Computed properties of Mg2CuInSe4 (I-42m)

This crystal was built from Mg2CuGaSe4 (I-42m; itself a constructed crystal) by replacing Ga by In.

Method
The geometry is from r2SCAN (our DFT code, 500 eV cutoff) under symmetry constraints. Single-point runs followed with G0W0@HSE06 (VASP).

Computing times, on virtual CPUs of a shared AMD EPYC server
Method | k-points | One run
r2SCAN (our DFT code) | 6×6×6 | 71 s on 1 CPU
r2SCAN+D3(BJ) (VASP) | 6×6×6 | not given
TASK (VASP) | 6×6×6 | not given
HSE06 (VASP) | 4×4×4 | not given
DSH (our DFT code) | 4×4×4 | 2.1 min on 2 CPUs
G0W0@HSE06 (VASP) | 2×2×2 | not given
evGW@r2SCAN (VASP) | 2×2×2 | not given
One run is the wall time to compute the 8-atom cell from scratch, at fixed geometry with those k-points, plus any analysis of its bands, orbitals and charges, which differs between methods. One run of DSH (our DFT code) leaves out the run for its permittivity.

The G0W0@HSE06 gap is rough, as its basis and k-mesh aren't fully converged. For the thermal conductivity, force constants were fitted to randomly displaced supercells, with k-meshes of their own, for the phonons' Boltzmann equation with three-phonon, four-phonon and isotope scattering. The crystal is perfect, ordered and at its 0 K volume, and conduction and scattering by electrons are left out. With r2SCAN or PBEsol, half of about 90 measured crystals came within a fifth and nine in ten within a factor of 2, not counting the softest and most anharmonic, for which no value is given. A learned potential lacks long-range dipole forces, and is typically 10 to 25% from DFT.

Structure
The crystal is tetragonal (I-42m). Its primitive cell in extended XYZ format, in Å:
8
Lattice="-2.9456 2.9456 5.8626 2.9456 -2.9456 5.8626 2.9456 2.9456 -5.8626" pbc="T T T"
Mg 2.946 0 2.931
Mg 0 2.946 2.931
Cu 0 0 0
In 0 0 5.863
Se 1.544 -1.544 4.432
Se 1.401 1.401 1.431
Se -1.544 1.544 4.432
Se 1.544 1.544 7.293

Properties
Property | r2SCAN | G0W0@HSE06
Band gap (eV) | 1.11 | 1.99
Formation energy (eV/atom) | −0.995 | n/a
Volume per atom (Å³) | 25.43 | n/a
Mean lattice thermal conductivity at 300 K (W/(m K)) | 6.82 | n/a

In r2SCAN the gap is direct; the valence edge is mainly Cu d and Se p. evGW@r2SCAN tends to overestimate gaps. The self-consistent evGW@r2SCAN in the program VASP gives a band gap of 1.75 eV. The hybrid DSH in our DFT code disagrees on the band gap, giving 2.56 eV.

Stability
At 0 K, r2SCAN finds no imaginary vibration at the zone centre.